Relaxed crystal structures

Tl2CoBr4 (P21/m), relaxed in r2SCAN+rVV10:
{"group": "P2_1/m", "cell": {"a": 6.88, "b": 7.248, "c": 9.392, "beta": 109.87}, "sites": [["Tl", "2e", 0.1962, 0.25, 0.0354], ["Tl", "2e", 0.2959, 0.25, 0.5867], ["Co", "2e", 0.8015, 0.25, 0.2167], ["Br", "2e", 0.5718, 0.25, 0.3569], ["Br", "2e", 0.6292, 0.25, 0.9476], ["Br", "4f", -0.0295, 0.4927, 0.7136]]}

TlCoF3 (P4/mmm), relaxed in r2SCAN+rVV10:
{"group": "P4/mmm", "cell": {"a": 4.032, "c": 4.229}, "sites": [["Tl", "1d", 0.5, 0.5, 0.5], ["Co", "1a", 0, 0, 0], ["F", "2f", 0, 0.5, 0], ["F", "1b", 0, 0, 0.5]]}

Tl3Mo2Br9 (P1), relaxed in r2SCAN+rVV10:
{"group": "P1", "cell": {"a": 7.343, "b": 7.344, "c": 9.858, "alpha": 90.05, "beta": 111.78, "gamma": 119.94}, "sites": [["Tl", "1a", 0, 0, 0], ["Tl", "1a", 0.1062, 0.5615, 0.6444], ["Tl", "1a", 0.6403, 0.8469, 0.392], ["Mo", "1a", 0.5803, 0.292, 0.8657], ["Mo", "1a", 0.7917, 0.3965, 0.186], ["Br", "1a", 0.0304, 0.5202, 0.0263], ["Br", "1a", 0.0614, 0.779, 0.3521], ["Br", "1a", 0.0689, 0.2906, 0.352], ["Br", "1a", 0.1383, 0.0665, 0.7073], ["Br", "1a", 0.5088, 0.5116, 0.0267], ["Br", "1a", 0.5169, 0.9986, 0.0255], ["Br", "1a", 0.5768, 0.283, 0.353], ["Br", "1a", 0.6353, 0.5709, 0.7054], ["Br", "1a", 0.642, 0.0723, 0.7059]]}

Tl3W2Br9 (Cm), relaxed in r2SCAN+rVV10:
{"group": "Cm", "cell": {"a": 12.867, "b": 7.416, "c": 9.641, "beta": 116.25}, "sites": [["Tl", "2a", 0, 0, 0], ["Tl", "2a", 0.2267, 0, 0.7394], ["Tl", "2a", 0.4676, 0, 0.3633], ["W", "2a", 0.7537, 0, 0.2252], ["W", "2a", 0.8537, 0, 0.5248], ["Br", "2a", 0.5345, 0, 0.0612], ["Br", "2a", 0.7472, 0, 0.6951], ["Br", "2a", 0.9812, 0, 0.3757], ["Br", "4b", 0.2176, 0.2339, 0.3765], ["Br", "4b", 0.284, 0.2518, 0.0611], ["Br", "4b", 0.4929, 0.2581, 0.6983]]}

Tl2Co3S4 (Ibam), relaxed in r2SCAN+rVV10:
{"group": "Ibam", "cell": {"a": 5.399, "b": 10.711, "c": 13.031}, "sites": [["Tl", "8j", 0.2342, 0.1234, 0], ["Co", "4b", 0.5, 0, 0.25], ["Co", "8g", 0, 0.234, 0.25], ["S", "16k", 0.2259, 0.3698, 0.151]]}

Co3S2Br2 (P-4m2), relaxed in r2SCAN+rVV10:
{"group": "P-4m2", "cell": {"a": 3.716, "c": 10.953}, "sites": [["Co", "1a", 0, 0, 0], ["Co", "2f", 0.5, 0.5, 0.2343], ["S", "2g", 0, 0.5, 0.1176], ["Br", "2g", 0, 0.5, 0.6287]]}

TlCoO2 (I-42d), relaxed in r2SCAN+rVV10:
{"group": "I-42d", "cell": {"a": 5.797, "c": 7.25}, "sites": [["Tl", "4b", 0, 0, 0.5], ["Co", "4a", 0, 0, 0], ["O", "8d", 0.1147, 0.25, 0.125]]}

Co5S4Br2 (P-4m2), relaxed in r2SCAN+rVV10:
{"group": "P-4m2", "cell": {"a": 3.692, "c": 16.184}, "sites": [["Co", "1a", 0, 0, 0], ["Co", "2f", 0.5, 0.5, 0.1595], ["Co", "2e", 0, 0, 0.3191], ["S", "2g", 0, 0.5, 0.0797], ["S", "2g", 0, 0.5, 0.7605], ["Br", "2g", 0, 0.5, 0.4125]]}

TlCo2Se2 (I4/mmm), relaxed in r2SCAN+rVV10:
{"group": "I4/mmm", "cell": {"a": 3.728, "c": 14.629}, "sites": [["Tl", "2a", 0, 0, 0], ["Co", "4d", 0, 0.5, 0.25], ["Se", "4e", 0, 0, 0.3575]]}

Co5S4Br2 (P-3m1), relaxed in r2SCAN+rVV10:
{"group": "P-3m1", "cell": {"a": 3.586, "c": 18.346}, "sites": [["Co", "1a", 0, 0, 0], ["S", "2d", "1/3", "2/3", 0.0585], ["Co", "2d", "1/3", "2/3", 0.1791], ["S", "2d", "1/3", "2/3", 0.7771], ["Co", "2d", "1/3", "2/3", 0.6567], ["Br", "2d", "1/3", "2/3", 0.4119]]}

Co5S4Br2 (Pm), relaxed in r2SCAN+rVV10:
{"group": "Pm", "cell": {"a": 11.15, "b": 3.713, "c": 5.284, "beta": 89.03}, "sites": [["Co", "1a", 0.34, 0, 0], ["Co", "1a", 0.6572, 0, -0.0181], ["Co", "1b", 0.1639, 0.5, 0.4659], ["Co", "1b", 0.4969, 0.5, 0.4869], ["Co", "1b", 0.811, 0.5, 0.509], ["Br", "1b", 0.9875, 0.5, 0.2321], ["S", "1b", 0.3325, 0.5, 0.2414], ["S", "1b", 0.6589, 0.5, 0.2313], ["Br", "1a", 0.1534, 0, 0.7601], ["S", "1a", 0.4966, 0, 0.7344], ["S", "1a", 0.8204, 0, 0.7469]]}
